Relaxed structures from a DFT study of interstitial O at the 1/2⟨110⟩ 60° dislocation in Cu (Fm-3m)

They can include metastable forms and reference structures, such as a clean host or a free molecule. Learned potentials proposed many of the starting structures, and made any amorphous part.

The defect in the dipole's cell (Cu630O), relaxed in PBEsol with the first 408 atoms held:
631
Lattice="38.3183 0 -0.6299 1.134 24.7042 0.6525 0 0 7.559" pbc="T T T"
Cu 37.302 9.267 -0.253
Cu 34.447 11.239 -0.177
Cu 16.905 5.121 -0.135
Cu 22.924 6.986 -0.073
Cu 27.272 6.958 -0.053
Cu 31.613 7.018 -0.056
Cu 18.603 7.118 -0.092
Cu 35.933 7.139 -0.117
Cu 33.022 9.123 -0.106
Cu 30.176 11.139 -0.064
Cu 36.321 1.027 0.007
Cu 33.232 2.956 -0.027
Cu 37.722 3.107 0.033
Cu 30.205 4.933 -0.049
Cu 34.618 5.036 -0.019
Cu 24.434 9.028 -0.037
Cu 28.729 9.04 -0.048
Cu 20.152 9.137 -0.045
Cu 1.882 7.311 0.271
Cu 36.044 23.65 0.636
Cu 2.519 1.179 0.718
Cu 0.779 5.183 0.729
Cu 37.773 19.651 0.664
Cu 39.147 21.733 0.676
Cu 3.948 3.23 0.837
Cu 36.519 17.538 0.844
Cu 7.054 1.239 0.867
Cu 38.01 13.446 0.908
Cu 11.574 1.232 0.953
Cu 8.514 3.272 1.002
Cu 5.376 5.264 1.049
Cu 36.582 11.314 0.997
Cu 35.155 15.408 1.004
Cu 13.071 3.241 1.051
Cu 19.151 5.034 1.129
Cu 14.624 5.216 1.125
Cu 9.965 5.306 1.124
Cu 38.073 7.225 1.056
Cu 35.164 9.186 1.094
Cu 33.741 13.292 1.095
Cu 34.068 0.947 1.237
Cu 31.001 2.902 1.207
Cu 28.002 4.907 1.194
Cu 32.408 4.977 1.225
Cu 20.756 7.04 1.176
Cu 25.098 6.959 1.198
Cu 29.444 6.98 1.209
Cu 33.777 7.071 1.185
Cu 16.478 7.215 1.163
Cu 8.213 7.37 1.197
Cu 12.332 7.409 1.169
Cu 26.582 9.021 1.222
Cu 22.288 9.067 1.22
Cu 30.876 9.075 1.191
Cu 18.027 9.23 1.212
Cu 13.807 9.441 1.219
Cu 9.595 9.493 1.25
Cu 32.311 11.181 1.15
Cu 35.471 3.026 1.258
Cu 36.843 5.107 1.274
Cu 5.38 9.435 1.33
Cu 19.519 11.247 1.256
Cu 6.79 11.538 1.327
Cu 15.279 11.455 1.26
Cu 11.032 11.574 1.276
Cu 16.753 13.47 1.3
Cu 8.23 13.638 1.325
Cu 12.496 13.624 1.302
Cu 9.696 15.72 1.333
Cu 13.987 15.659 1.337
Cu 6.839 17.767 1.347
Cu 3.883 19.775 1.335
Cu 2.234 23.81 1.326
Cu 4.005 7.338 1.35
Cu 2.533 11.462 1.442
Cu 3.964 13.57 1.393
Cu 1.111 15.571 1.445
Cu 5.401 15.675 1.358
Cu 2.503 17.683 1.365
Cu 11.186 17.778 1.36
Cu 8.288 19.837 1.367
Cu 12.703 19.811 1.406
Cu 5.296 21.849 1.355
Cu 9.753 21.882 1.421
Cu 6.732 23.905 1.412
Cu 1.119 9.351 1.524
Cu 14.21 21.822 1.469
Cu 11.227 23.913 1.505
Cu 0.26 1.11 1.93
Cu 35.528 19.575 1.856
Cu 36.899 21.653 1.904
Cu 38.3 23.733 1.927
Cu 1.669 3.186 1.986
Cu 38.663 17.619 2.031
Cu 4.785 1.219 2.052
Cu 9.318 1.248 2.18
Cu 13.827 1.177 2.232
Cu 6.231 3.251 2.2
Cu 3.078 5.236 2.17
Cu 38.716 11.397 2.162
Cu 37.29 15.494 2.156
Cu 15.343 3.156 2.32
Cu 10.794 3.279 2.294
Cu 37.302 9.267 2.267
Cu 34.447 11.239 2.343
Cu 35.876 13.363 2.262
Cu 16.905 5.121 2.384
Cu 7.662 5.286 2.365
Cu 12.299 5.29 2.387
Cu 22.924 6.986 2.447
Cu 18.603 7.118 2.427
Cu 35.933 7.139 2.403
Cu 14.389 7.326 2.424
Cu 10.282 7.41 2.438
Cu 33.022 9.123 2.414
Cu 36.321 1.027 2.526
Cu 33.232 2.956 2.492
Cu 30.205 4.933 2.47
Cu 34.618 5.036 2.501
Cu 27.272 6.958 2.466
Cu 31.613 7.018 2.463
Cu 6.117 7.343 2.503
Cu 24.434 9.028 2.483
Cu 28.729 9.04 2.472
Cu 20.152 9.137 2.475
Cu 15.915 9.339 2.473
Cu 7.49 9.461 2.54
Cu 11.7 9.499 2.49
Cu 30.176 11.139 2.456
Cu 17.398 11.351 2.517
Cu 13.156 11.537 2.525
Cu 37.722 3.107 2.552
Cu 4.665 11.505 2.634
Cu 8.911 11.566 2.556
Cu 6.098 13.609 2.611
Cu 10.362 13.648 2.569
Cu 14.627 13.561 2.56
Cu 7.548 15.706 2.6
Cu 11.843 15.705 2.593
Cu 4.669 17.732 2.61
Cu 13.359 17.744 2.632
Cu 9.011 17.784 2.611
Cu 1.675 19.72 2.579
Cu 6.086 19.815 2.609
Cu 10.493 19.836 2.647
Cu 3.066 21.799 2.589
Cu 7.524 21.876 2.647
Cu 4.482 23.87 2.623
Cu 3.256 9.406 2.669
Cu 1.828 13.517 2.715
Cu 3.254 15.63 2.651
Cu 11.98 21.866 2.709
Cu 8.982 23.918 2.724
Cu 1.882 7.311 2.79
Cu 13.468 23.881 2.791
Cu 2.519 1.179 3.238
Cu 0.779 5.183 3.249
Cu 37.773 19.651 3.183
Cu 39.147 21.733 3.195
Cu 36.044 23.65 3.156
Cu 7.054 1.239 3.387
Cu 3.948 3.23 3.357
Cu 38.01 13.446 3.427
Cu 36.519 17.538 3.364
Cu 11.574 1.232 3.472
Cu 8.514 3.272 3.521
Cu 36.582 11.314 3.517
Cu 35.155 15.408 3.524
Cu 13.071 3.241 3.571
Cu 19.151 5.034 3.649
Cu 14.624 5.216 3.644
Cu 5.376 5.264 3.569
Cu 9.965 5.306 3.644
Cu 38.073 7.225 3.576
Cu 35.164 9.186 3.614
Cu 33.741 13.292 3.615
Cu 31.001 2.902 3.727
Cu 28.002 4.907 3.713
Cu 32.408 4.977 3.744
Cu 20.756 7.04 3.696
Cu 25.098 6.959 3.718
Cu 29.444 6.98 3.729
Cu 33.777 7.071 3.705
Cu 16.478 7.215 3.683
Cu 8.213 7.37 3.717
Cu 12.332 7.409 3.689
Cu 26.582 9.021 3.741
Cu 22.288 9.067 3.739
Cu 30.876 9.075 3.711
Cu 18.027 9.23 3.732
Cu 13.807 9.441 3.739
Cu 32.311 11.181 3.669
Cu 34.068 0.947 3.757
Cu 35.471 3.026 3.777
Cu 36.843 5.107 3.793
Cu 5.38 9.435 3.849
Cu 9.595 9.493 3.769
Cu 19.519 11.247 3.776
Cu 6.79 11.538 3.847
Cu 15.279 11.455 3.779
Cu 11.032 11.574 3.796
Cu 16.753 13.47 3.819
Cu 8.23 13.638 3.844
Cu 12.496 13.624 3.822
Cu 2.234 23.81 3.846
Cu 4.005 7.338 3.87
Cu 3.964 13.57 3.913
Cu 5.401 15.675 3.878
Cu 9.696 15.72 3.853
Cu 13.987 15.659 3.857
Cu 2.503 17.683 3.885
Cu 6.839 17.767 3.866
Cu 11.186 17.778 3.88
Cu 3.883 19.775 3.854
Cu 8.288 19.837 3.887
Cu 12.703 19.811 3.925
Cu 5.296 21.849 3.875
Cu 9.753 21.882 3.941
Cu 6.732 23.905 3.932
Cu 1.119 9.351 4.043
Cu 2.533 11.462 3.961
Cu 1.111 15.571 3.965
Cu 14.21 21.822 3.989
Cu 11.227 23.913 4.024
Cu 0.26 1.11 4.449
Cu 35.528 19.575 4.376
Cu 36.899 21.653 4.424
Cu 38.3 23.733 4.447
Cu 1.669 3.186 4.505
Cu 38.663 17.619 4.55
Cu 4.785 1.219 4.571
Cu 9.318 1.248 4.7
Cu 6.231 3.251 4.719
Cu 3.078 5.236 4.69
Cu 38.716 11.397 4.681
Cu 37.29 15.494 4.676
Cu 13.827 1.177 4.751
Cu 15.343 3.156 4.84
Cu 10.794 3.279 4.814
Cu 37.302 9.267 4.786
Cu 35.876 13.363 4.781
Cu 16.905 5.121 4.904
Cu 7.662 5.286 4.885
Cu 12.299 5.29 4.907
Cu 18.603 7.118 4.947
Cu 35.933 7.139 4.922
Cu 14.389 7.326 4.943
Cu 33.022 9.123 4.934
Cu 34.447 11.239 4.862
Cu 36.321 1.027 5.046
Cu 33.232 2.956 5.012
Cu 30.205 4.933 4.99
Cu 34.618 5.036 5.02
Cu 22.924 6.986 4.966
Cu 27.272 6.958 4.986
Cu 31.613 7.018 4.983
Cu 6.117 7.343 5.022
Cu 10.282 7.41 4.958
Cu 24.434 9.028 5.003
Cu 28.729 9.04 4.992
Cu 20.152 9.137 4.994
Cu 15.915 9.339 4.992
Cu 11.7 9.499 5.01
Cu 30.176 11.139 4.975
Cu 17.398 11.351 5.037
Cu 13.156 11.537 5.045
Cu 37.722 3.107 5.072
Cu 7.49 9.461 5.06
Cu 8.911 11.566 5.076
Cu 6.098 13.609 5.131
Cu 10.362 13.648 5.089
Cu 14.627 13.561 5.08
Cu 7.548 15.706 5.12
Cu 11.843 15.705 5.113
Cu 4.669 17.732 5.129
Cu 9.011 17.784 5.13
Cu 1.675 19.72 5.099
Cu 6.086 19.815 5.129
Cu 3.066 21.799 5.109
Cu 4.482 23.87 5.142
Cu 3.256 9.406 5.188
Cu 4.665 11.505 5.153
Cu 1.828 13.517 5.234
Cu 3.254 15.63 5.17
Cu 13.359 17.744 5.151
Cu 10.493 19.836 5.167
Cu 7.524 21.876 5.167
Cu 11.98 21.866 5.229
Cu 8.982 23.918 5.244
Cu 1.882 7.311 5.31
Cu 13.468 23.881 5.311
Cu 37.773 19.651 5.703
Cu 39.147 21.733 5.715
Cu 36.044 23.65 5.675
Cu 2.519 1.179 5.758
Cu 0.779 5.183 5.768
Cu 7.054 1.239 5.907
Cu 3.948 3.23 5.877
Cu 38.01 13.446 5.947
Cu 36.519 17.538 5.883
Cu 11.574 1.232 5.992
Cu 8.514 3.272 6.041
Cu 36.582 11.314 6.036
Cu 35.155 15.408 6.043
Cu 13.071 3.241 6.09
Cu 5.376 5.264 6.088
Cu 38.073 7.225 6.096
Cu 35.164 9.186 6.133
Cu 33.741 13.292 6.134
Cu 31.001 2.902 6.247
Cu 28.002 4.907 6.233
Cu 19.151 5.034 6.168
Cu 14.624 5.216 6.164
Cu 9.965 5.306 6.164
Cu 20.756 7.04 6.215
Cu 25.098 6.959 6.237
Cu 29.444 6.98 6.249
Cu 33.777 7.071 6.224
Cu 16.478 7.215 6.202
Cu 8.213 7.37 6.236
Cu 12.332 7.409 6.209
Cu 30.876 9.075 6.231
Cu 32.311 11.181 6.189
Cu 34.068 0.947 6.277
Cu 35.471 3.026 6.297
Cu 32.408 4.977 6.264
Cu 36.843 5.107 6.313
Cu 26.582 9.021 6.261
Cu 22.288 9.067 6.259
Cu 18.027 9.23 6.251
Cu 13.807 9.441 6.258
Cu 9.595 9.493 6.289
Cu 19.519 11.247 6.296
Cu 15.279 11.455 6.299
Cu 11.032 11.574 6.316
Cu 16.753 13.47 6.339
Cu 12.496 13.624 6.342
Cu 4.005 7.338 6.389
Cu 5.38 9.435 6.369
Cu 6.79 11.538 6.367
Cu 3.964 13.57 6.433
Cu 8.23 13.638 6.364
Cu 5.401 15.675 6.397
Cu 9.696 15.72 6.373
Cu 13.987 15.659 6.377
Cu 2.503 17.683 6.404
Cu 6.839 17.767 6.386
Cu 11.186 17.778 6.4
Cu 3.883 19.775 6.374
Cu 8.288 19.837 6.406
Cu 12.703 19.811 6.445
Cu 5.296 21.849 6.395
Cu 2.234 23.81 6.365
Cu 2.533 11.462 6.481
Cu 1.111 15.571 6.484
Cu 14.21 21.822 6.509
Cu 9.753 21.882 6.461
Cu 6.732 23.905 6.452
Cu 11.227 23.913 6.544
Cu 1.119 9.351 6.563
Cu 35.528 19.575 6.895
Cu 36.899 21.653 6.944
Cu 0.26 1.11 6.969
Cu 1.669 3.186 7.025
Cu 38.3 23.733 6.966
Cu 4.785 1.219 7.091
Cu 38.663 17.619 7.07
Cu 9.318 1.248 7.22
Cu 6.231 3.251 7.239
Cu 3.078 5.236 7.209
Cu 38.716 11.397 7.201
Cu 37.29 15.494 7.196
Cu 13.827 1.177 7.271
Cu 10.794 3.279 7.334
Cu 35.876 13.363 7.301
Cu 15.343 3.156 7.359
Cu 7.662 5.286 7.405
Cu 12.299 5.29 7.426
Cu 6.117 7.343 7.542
Cu 14.389 7.326 7.463
Cu 10.282 7.41 7.478
Cu 15.915 9.339 7.512
Cu 11.7 9.499 7.53
Cu 7.49 9.461 7.58
Cu 17.398 11.351 7.556
Cu 13.156 11.537 7.565
Cu 8.911 11.566 7.595
Cu 10.362 13.648 7.61
Cu 14.627 13.561 7.599
Cu 7.548 15.706 7.64
Cu 11.843 15.705 7.633
Cu 4.669 17.732 7.649
Cu 1.675 19.72 7.619
Cu 6.086 19.815 7.648
Cu 3.066 21.799 7.628
Cu 3.256 9.406 7.708
Cu 4.665 11.505 7.673
Cu 6.098 13.609 7.651
Cu 3.254 15.63 7.69
Cu 13.359 17.744 7.671
Cu 9.011 17.784 7.651
Cu 10.493 19.836 7.686
Cu 7.524 21.876 7.688
Cu 11.98 21.866 7.75
Cu 4.482 23.87 7.662
Cu 1.828 13.517 7.754
Cu 8.982 23.918 7.763
Cu 13.468 23.881 7.83
Cu 18.332 1.003 -0.263
Cu 22.828 0.852 -0.23
Cu 19.85 2.976 -0.184
Cu 27.324 0.829 -0.148
Cu 31.823 0.886 -0.055
Cu 24.317 2.867 -0.143
Cu 28.773 2.872 -0.081
Cu 25.798 4.902 -0.085
Cu 21.377 4.968 -0.12
Cu 31.61 13.241 -0.092
Cu 25.915 11.081 -0.015
Cu 21.645 11.16 -0.004
Cu 23.116 13.178 0.029
Cu 27.365 13.173 -0.005
Cu 28.787 15.282 0.004
Cu 30.174 17.389 0.024
Cu 24.58 15.197 0.062
Cu 20.356 15.385 0.084
Cu 25.993 17.31 0.108
Cu 21.885 17.4 0.138
Cu 28.721 19.462 0.216
Cu 20.913 21.579 0.248
Cu 23.69 19.321 0.265
Cu 25.563 21.514 0.344
Cu 22.46 23.556 0.333
Cu 33.255 19.515 0.444
Cu 30.111 21.504 0.39
Cu 27.003 23.506 0.401
Cu 31.534 23.536 0.532
Cu 34.645 21.575 0.591
Cu 20.582 0.914 1.009
Cu 16.079 1.095 0.985
Cu 25.072 0.822 1.069
Cu 22.086 2.909 1.091
Cu 26.545 2.857 1.147
Cu 17.601 3.064 1.066
Cu 29.571 0.844 1.163
Cu 23.59 4.922 1.155
Cu 28.046 11.104 1.226
Cu 29.484 13.208 1.22
Cu 30.898 15.305 1.209
Cu 32.278 17.398 1.158
Cu 23.778 11.099 1.252
Cu 25.245 13.143 1.277
Cu 20.99 13.26 1.296
Cu 26.683 15.238 1.302
Cu 22.46 15.263 1.336
Cu 18.243 15.487 1.344
Cu 28.066 17.378 1.341
Cu 23.949 17.244 1.396
Cu 19.787 17.505 1.395
Cu 15.519 17.68 1.383
Cu 26.392 19.414 1.445
Cu 17.113 19.688 1.433
Cu 21.549 19.512 1.46
Cu 30.966 19.48 1.541
Cu 23.19 21.483 1.532
Cu 18.671 21.673 1.495
Cu 27.817 21.468 1.576
Cu 24.715 23.505 1.614
Cu 20.201 23.646 1.574
Cu 15.706 23.82 1.55
Cu 29.259 23.505 1.72
Cu 32.377 21.52 1.756
Cu 33.791 23.579 1.853
Cu 34.396 17.445 2.238
Cu 22.828 0.854 2.288
Cu 18.33 1.004 2.256
Cu 19.851 2.974 2.335
Cu 27.316 0.818 2.371
Cu 24.315 2.873 2.375
Cu 28.77 2.867 2.439
Cu 25.798 4.903 2.434
Cu 21.377 4.967 2.399
Cu 31.611 13.239 2.427
Cu 33.024 15.34 2.378
Cu 31.821 0.885 2.464
Cu 25.914 11.083 2.504
Cu 21.644 11.157 2.516
Cu 23.115 13.173 2.549
Cu 27.365 13.17 2.514
Cu 28.784 15.287 2.523
Cu 30.164 17.396 2.544
Cu 18.872 13.366 2.558
Cu 24.579 15.194 2.586
Cu 20.355 15.38 2.602
Cu 16.121 15.581 2.602
Cu 25.995 17.317 2.628
Cu 21.88 17.39 2.651
Cu 17.664 17.6 2.651
Cu 23.997 19.41 2.694
Cu 28.688 19.456 2.722
Cu 19.333 19.605 2.701
Cu 14.905 19.759 2.681
Cu 16.437 21.756 2.745
Cu 25.503 21.442 2.782
Cu 20.917 21.586 2.764
Cu 22.458 23.559 2.848
Cu 17.95 23.738 2.823
Cu 30.098 21.494 2.908
Cu 26.985 23.484 2.922
Cu 33.255 19.514 2.962
Cu 34.646 21.574 3.11
Cu 31.533 23.531 3.05
Cu 20.582 0.916 3.53
Cu 16.079 1.095 3.506
Cu 25.07 0.827 3.583
Cu 22.087 2.909 3.611
Cu 17.602 3.063 3.586
Cu 29.573 0.844 3.681
Cu 26.543 2.858 3.664
Cu 23.591 4.923 3.675
Cu 28.045 11.104 3.746
Cu 29.484 13.208 3.739
Cu 30.898 15.304 3.725
Cu 32.278 17.395 3.673
Cu 23.778 11.099 3.774
Cu 25.245 13.142 3.798
Cu 20.99 13.262 3.814
Cu 26.684 15.238 3.817
Cu 22.461 15.267 3.853
Cu 18.245 15.488 3.863
Cu 23.945 17.259 3.891
Cu 28.066 17.376 3.866
Cu 19.792 17.509 3.913
Cu 15.519 17.68 3.903
Cu 26.385 19.414 3.926
Cu 21.584 19.516 3.944
Cu 17.113 19.688 3.951
Cu 23.2 21.491 4.019
Cu 18.67 21.674 4.015
Cu 30.974 19.479 4.056
Cu 27.831 21.465 4.092
Cu 24.714 23.514 4.123
Cu 20.2 23.648 4.093
Cu 15.706 23.82 4.07
Cu 29.265 23.507 4.235
Cu 32.38 21.52 4.274
Cu 33.793 23.58 4.373
Cu 22.827 0.856 4.812
Cu 18.333 1.003 4.776
Cu 34.395 17.445 4.758
Cu 27.324 0.83 4.888
Cu 24.316 2.87 4.895
Cu 19.85 2.976 4.855
Cu 21.377 4.968 4.919
Cu 31.61 13.241 4.947
Cu 33.022 15.341 4.898
Cu 31.824 0.887 4.983
Cu 28.774 2.872 4.959
Cu 25.798 4.902 4.953
Cu 25.915 11.081 5.024
Cu 21.644 11.159 5.035
Cu 27.365 13.172 5.034
Cu 28.787 15.281 5.043
Cu 23.115 13.18 5.069
Cu 18.873 13.368 5.078
Cu 24.579 15.201 5.102
Cu 20.358 15.386 5.12
Cu 16.122 15.582 5.122
Cu 25.991 17.31 5.146
Cu 30.176 17.386 5.06
Cu 23.771 19.331 5.131
Cu 21.888 17.405 5.168
Cu 17.667 17.601 5.17
Cu 28.736 19.457 5.228
Cu 19.328 19.604 5.214
Cu 14.904 19.759 5.201
Cu 25.584 21.514 5.224
Cu 20.918 21.582 5.274
Cu 16.434 21.756 5.264
Cu 17.952 23.736 5.343
Cu 30.119 21.503 5.428
Cu 27.004 23.51 5.435
Cu 22.458 23.562 5.363
Cu 33.257 19.515 5.483
Cu 34.646 21.575 5.63
Cu 31.539 23.537 5.57
Cu 20.582 0.916 6.05
Cu 16.08 1.094 6.025
Cu 25.073 0.825 6.104
Cu 22.086 2.909 6.131
Cu 17.602 3.062 6.105
Cu 29.578 0.85 6.201
Cu 26.544 2.86 6.186
Cu 23.591 4.921 6.196
Cu 30.898 15.304 6.247
Cu 32.28 17.397 6.196
Cu 23.778 11.1 6.292
Cu 28.045 11.105 6.266
Cu 25.246 13.142 6.316
Cu 29.485 13.205 6.259
Cu 20.989 13.262 6.334
Cu 26.683 15.238 6.339
Cu 22.456 15.266 6.374
Cu 18.245 15.488 6.383
Cu 23.94 17.244 6.425
Cu 28.078 17.365 6.379
Cu 19.792 17.505 6.433
Cu 15.519 17.68 6.421
Cu 26.605 19.375 6.453
Cu 21.531 19.508 6.473
Cu 17.111 19.687 6.471
O 24.827 20.25 6.536
Cu 18.67 21.671 6.533
Cu 30.975 19.48 6.58
Cu 23.116 21.519 6.556
Cu 27.864 21.5 6.617
Cu 24.719 23.507 6.646
Cu 20.198 23.646 6.614
Cu 15.708 23.819 6.59
Cu 32.383 21.523 6.796
Cu 29.276 23.523 6.757
Cu 33.792 23.581 6.893
Cu 34.396 17.446 7.278
Cu 33.022 15.342 7.418
Cu 18.872 13.367 7.598
Cu 16.122 15.581 7.641
Cu 17.665 17.599 7.689
Cu 19.322 19.602 7.738
Cu 14.905 19.759 7.721
Cu 16.434 21.756 7.784
Cu 17.951 23.736 7.863
